Relaxed structures: P-6m2 WC(11-20) on Pmc21 ScAlN2(100) [wurtzite (11-20)]

4 cells of WC(11-20) on 2 of ScAlN2(100), with [1-101] along [010]; the film is strained by +2.9% and −0.5% in the plane and −0.7% along its normal. The learned potential PET-MAD placed the film on the substrate, for up to three pairs of terminations. DFT then relaxed up to 6 Å on each side of the interface, with the rest of the substrate held and the rest of the film rigid, and the same atoms of each slab alone.

The interface (24 Al, 32 C, 48 N, 24 Sc and 32 W atoms), relaxed in r2SCAN+rVV10:
160
Lattice="0 5.9155 0 -9.8678 0 0 0 0 43.2" pbc="T T F"
Sc -7.434 1.011 6.621
Sc -2.5 1.011 6.621
Sc -4.967 4.91 6.623
Sc -0.033 4.91 6.623
N -5.326 0.983 6.757
N -0.392 0.983 6.757
N -7.79 4.938 6.757
N -2.856 4.938 6.757
Al -9.816 1.985 8.301
Al -4.882 1.985 8.301
N -7.916 2.125 8.259
N -2.982 2.125 8.259
N -5.446 3.794 8.259
N -0.512 3.794 8.259
Al -7.347 3.933 8.3
Al -2.413 3.933 8.3
Sc -7.414 1.039 9.962
Sc -2.48 1.039 9.962
N -5.247 1.086 9.988
N -0.313 1.086 9.988
N -7.714 4.832 9.988
N -2.78 4.832 9.988
Sc -4.944 4.878 9.963
Sc -0.01 4.878 9.963
Al -9.776 2.013 11.626
Al -4.842 2.013 11.626
N -7.898 2.132 11.626
N -2.964 2.132 11.626
N -5.431 3.784 11.626
N -0.497 3.784 11.626
Al -7.309 3.903 11.626
Al -2.375 3.903 11.626
Sc -7.404 1.038 13.286
Sc -2.47 1.038 13.286
N -5.242 1.085 13.286
N -0.308 1.085 13.286
N -7.709 4.83 13.286
N -2.775 4.83 13.286
Sc -4.937 4.878 13.286
Sc -0.003 4.878 13.286
Al -9.776 2.013 14.947
Al -4.842 2.013 14.947
N -7.898 2.132 14.947
N -2.964 2.132 14.947
N -5.431 3.784 14.947
N -0.497 3.784 14.947
Al -7.309 3.903 14.947
Al -2.375 3.903 14.947
Sc -7.404 1.038 16.608
Sc -2.47 1.038 16.608
N -5.242 1.085 16.608
N -0.308 1.085 16.608
N -7.709 4.83 16.608
N -2.775 4.83 16.608
Sc -4.937 4.878 16.608
Sc -0.003 4.878 16.608
Al -9.776 2.013 18.269
Al -4.842 2.013 18.269
N -7.898 2.132 18.269
N -2.964 2.132 18.269
N -5.431 3.784 18.269
N -0.497 3.784 18.269
Al -7.309 3.903 18.269
Al -2.375 3.903 18.269
Sc -7.404 1.038 19.93
Sc -2.47 1.038 19.93
N -5.242 1.085 19.93
N -0.308 1.085 19.93
N -7.709 4.83 19.93
N -2.775 4.83 19.93
Sc -4.937 4.878 19.93
Sc -0.003 4.878 19.93
Al -7.312 3.921 21.514
Al -9.791 1.99 21.557
N -7.9 2.145 21.563
Al -4.826 2.051 21.569
N -2.948 2.093 21.645
N -5.41 3.833 21.613
N -0.509 3.774 21.641
Al -2.379 3.874 21.616
N -7.881 4.969 22.969
N -0.421 0.939 23.095
Sc -7.362 1.063 23.211
N -5.221 1.153 23.211
Sc -4.843 4.955 23.282
Sc -2.537 1.047 23.415
N -2.704 4.777 23.375
Sc -0.171 4.76 23.401
Al -7.371 3.989 24.395
Al -9.729 1.765 24.613
N -8.041 2.35 24.644
N -5.605 3.846 24.733
Al -5.009 2.087 24.88
N -3.1 2.019 25.233
N -0.65 3.401 25.193
Al -2.512 4.063 25.228
W -8.748 3.382 26.605
W -6.199 4.854 26.647
W -3.788 0.492 26.718
C -9.331 1.278 26.699
W -1.422 1.983 26.692
C -1.821 5.726 26.672
C -4.151 4.358 26.791
C -6.751 2.787 26.908
W -7.548 1.207 28.025
C -7.941 4.893 27.988
W -0.15 5.665 28.01
C -5.485 0.476 28.076
C -3.021 1.991 28.123
W -5.061 2.714 28.078
C -0.533 3.451 28.064
W -2.587 4.195 28.106
W -3.833 0.495 29.543
C -9.169 1.22 29.5
W -1.36 1.962 29.531
C -6.71 2.691 29.531
W -8.762 3.432 29.505
C -4.251 4.183 29.544
W -6.3 4.917 29.52
C -1.765 5.671 29.525
C -5.481 0.483 30.973
W -7.53 1.217 30.952
C -3.007 1.968 30.982
W -5.062 2.699 30.968
C -0.534 3.443 30.967
W -2.591 4.183 30.968
C -7.942 4.915 30.956
W -0.127 5.659 30.951
W -3.828 0.481 32.415
C -9.174 1.219 32.408
W -1.361 1.96 32.415
C -6.707 2.698 32.408
W -8.762 3.439 32.415
C -4.24 4.177 32.408
W -6.295 4.918 32.415
C -1.773 5.656 32.408
C -5.473 0.483 33.847
W -7.535 1.232 33.846
C -3.006 1.961 33.847
W -5.068 2.711 33.846
C -0.539 3.44 33.847
W -2.601 4.19 33.846
C -7.94 4.919 33.847
W -0.134 5.669 33.846
W -3.832 0.489 35.344
C -9.192 1.233 35.308
W -1.365 1.968 35.344
C -6.725 2.712 35.308
W -8.766 3.446 35.344
C -4.258 4.19 35.308
W -6.299 4.925 35.344
C -1.791 5.669 35.308
C -5.533 0.601 36.599
W -7.489 1.121 36.611
C -3.066 2.08 36.599
W -5.022 2.599 36.611
C -0.599 3.559 36.599
W -2.555 4.078 36.611
C -8 5.038 36.599
W -0.088 5.557 36.611

The strained slab of P-6m2 WC(11-20) alone (32 C and 32 W atoms), relaxed in r2SCAN+rVV10:
64
Lattice="0 5.9155 0 -9.8678 0 0 0 0 23.04" pbc="T T F"
W -3.813 0.397 6.575
C -9.246 1.372 6.622
W -1.346 1.876 6.575
C -6.779 2.851 6.622
W -8.747 3.355 6.575
C -4.312 4.33 6.622
W -6.28 4.834 6.575
C -1.845 5.809 6.622
C -5.504 0.514 7.902
W -7.541 1.24 7.897
C -3.037 1.993 7.902
W -5.074 2.718 7.897
C -0.57 3.472 7.902
W -2.607 4.197 7.897
C -7.971 4.951 7.902
W -0.141 5.676 7.897
W -3.847 0.504 9.363
C -9.186 1.243 9.36
W -1.38 1.983 9.363
C -6.719 2.722 9.36
W -8.781 3.462 9.363
C -4.252 4.201 9.36
W -6.314 4.941 9.363
C -1.785 5.68 9.36
C -5.489 0.503 10.807
W -7.542 1.239 10.796
C -3.022 1.982 10.807
W -5.075 2.718 10.796
C -0.555 3.461 10.807
W -2.608 4.197 10.796
C -7.956 4.94 10.807
W -0.142 5.676 10.796
C -9.188 1.239 12.244
C -6.721 2.718 12.244
C -4.254 4.197 12.244
C -1.787 5.676 12.244
W -3.843 0.501 12.25
W -1.376 1.979 12.25
W -8.777 3.458 12.25
W -6.31 4.937 12.25
C -5.487 0.502 13.682
W -7.549 1.252 13.682
C -3.02 1.981 13.682
W -5.082 2.73 13.682
C -0.553 3.46 13.682
W -2.615 4.209 13.682
C -7.954 4.939 13.682
W -0.148 5.688 13.682
C -9.206 1.252 15.144
C -6.739 2.731 15.144
C -4.272 4.21 15.144
C -1.806 5.689 15.144
W -3.847 0.508 15.18
W -1.38 1.987 15.18
W -8.78 3.466 15.18
W -6.314 4.945 15.18
C -5.547 0.621 16.435
W -7.503 1.14 16.446
C -3.08 2.1 16.435
W -5.036 2.619 16.446
C -0.613 3.579 16.435
W -2.569 4.098 16.446
C -8.014 5.057 16.435
W -0.102 5.577 16.446

The interface (24 Al, 32 C, 48 N, 24 Sc and 32 W atoms), relaxed in r2SCAN+rVV10:
160
Lattice="0 5.9155 0 -9.8678 0 0 0 0 44.8" pbc="T T F"
N -7.95 2.082 7.229
N -3.016 2.082 7.229
N -5.483 3.836 7.229
N -0.549 3.836 7.229
Al -9.702 2.229 7.538
Al -4.768 2.229 7.538
Al -7.235 3.689 7.538
Al -2.301 3.689 7.538
Sc -7.413 1.004 8.847
Sc -2.479 1.004 8.847
Sc -4.945 4.914 8.848
Sc -0.011 4.914 8.848
N -5.269 1.103 8.933
N -0.335 1.103 8.933
N -7.736 4.816 8.933
N -2.802 4.816 8.933
N -7.897 2.114 10.536
N -2.963 2.114 10.536
N -5.431 3.802 10.536
N -0.497 3.802 10.536
Al -9.78 2.025 10.588
Al -4.846 2.025 10.588
Al -7.314 3.891 10.587
Al -2.38 3.891 10.587
Sc -7.404 1.038 12.215
Sc -2.47 1.038 12.215
N -5.242 1.085 12.215
N -0.308 1.085 12.215
N -7.709 4.83 12.215
N -2.775 4.83 12.215
Sc -4.937 4.878 12.215
Sc -0.003 4.878 12.215
Al -9.776 2.013 13.876
Al -4.842 2.013 13.876
N -7.898 2.132 13.876
N -2.964 2.132 13.876
N -5.431 3.784 13.876
N -0.497 3.784 13.876
Al -7.309 3.903 13.876
Al -2.375 3.903 13.876
Sc -7.404 1.038 15.537
Sc -2.47 1.038 15.537
N -5.242 1.085 15.537
N -0.308 1.085 15.537
N -7.709 4.83 15.537
N -2.775 4.83 15.537
Sc -4.937 4.878 15.537
Sc -0.003 4.878 15.537
Al -9.776 2.013 17.198
Al -4.842 2.013 17.198
N -7.898 2.132 17.198
N -2.964 2.132 17.198
N -5.431 3.784 17.198
N -0.497 3.784 17.198
Al -7.309 3.903 17.198
Al -2.375 3.903 17.198
Sc -7.404 1.038 18.858
Sc -2.47 1.038 18.858
N -5.242 1.085 18.858
N -0.308 1.085 18.858
N -7.709 4.83 18.858
N -2.775 4.83 18.858
Sc -4.937 4.878 18.858
Sc -0.003 4.878 18.858
Al -9.776 2.013 20.519
Al -4.842 2.013 20.519
N -7.898 2.132 20.519
N -2.964 2.132 20.519
N -5.431 3.784 20.519
N -0.497 3.784 20.519
Al -7.309 3.903 20.519
Al -2.375 3.903 20.519
N -7.817 4.857 22.042
N -5.303 1.085 22.081
Sc -4.859 4.934 22.119
Sc -7.518 1.03 22.221
Sc -2.418 1.089 22.218
N -0.303 1.088 22.236
N -2.699 4.872 22.224
Sc -0.094 4.839 22.276
Al -4.803 2.057 23.608
Al -7.297 3.933 23.581
N -5.436 3.772 23.669
N -8.043 2.241 23.902
N -2.929 2.217 23.876
Al -0.058 1.988 23.957
Al -2.38 4.01 23.98
N -0.518 3.826 24.09
N -7.492 5.1 25.01
N -5.144 1.018 25.095
Sc -7.151 1.149 25.389
Sc -5.295 4.89 25.381
N -3.091 4.966 25.579
N -0.594 1.024 25.695
Sc -3.092 1.258 25.708
Sc -9.18 4.302 25.766
W -0.531 0.435 27.492
W -3.02 4.629 27.49
C -3.479 2.58 27.682
C -0.94 4.195 27.666
C -6.014 1.127 27.78
W -5.474 3.142 27.754
C -8.463 5.685 27.781
W -7.915 1.785 27.879
C -2.186 0.328 28.994
W -4.22 1.01 28.999
W -1.79 2.561 29.018
W -9.208 4.087 28.998
C -4.64 4.726 29.026
W -6.704 5.487 29.035
C -9.675 1.828 29.078
C -7.114 3.331 29.103
W -0.558 0.329 30.505
C -5.878 1.05 30.505
W -7.951 1.816 30.539
C -3.41 2.534 30.484
W -5.464 3.281 30.522
C -0.967 4.038 30.489
W -3.01 4.758 30.489
C -8.36 5.516 30.511
C -2.19 0.334 31.946
W -4.239 1.063 31.934
W -1.78 2.55 31.933
W -9.181 4.029 31.939
W -6.708 5.501 31.942
C -9.596 1.813 31.953
C -7.127 3.29 31.964
C -4.653 4.765 31.951
W -0.544 0.329 33.395
C -5.889 1.067 33.389
W -7.945 1.807 33.395
C -3.422 2.546 33.389
W -5.478 3.286 33.395
C -0.955 4.025 33.389
W -3.011 4.765 33.395
C -8.356 5.503 33.389
C -2.188 0.33 34.827
W -4.251 1.079 34.827
C -9.589 1.809 34.827
W -1.784 2.558 34.827
C -7.122 3.288 34.827
W -9.184 4.037 34.827
C -4.655 4.767 34.827
W -6.718 5.516 34.827
W -0.548 0.336 36.324
C -5.908 1.08 36.288
W -7.949 1.815 36.324
C -3.441 2.559 36.288
W -5.482 3.294 36.324
C -0.974 4.038 36.288
W -3.015 4.773 36.324
C -8.374 5.517 36.288
C -2.248 0.449 37.579
W -4.204 0.968 37.59
C -9.649 1.928 37.579
W -1.738 2.447 37.59
C -7.182 3.407 37.579
W -9.138 3.926 37.59
C -4.715 4.885 37.579
W -6.671 5.405 37.59
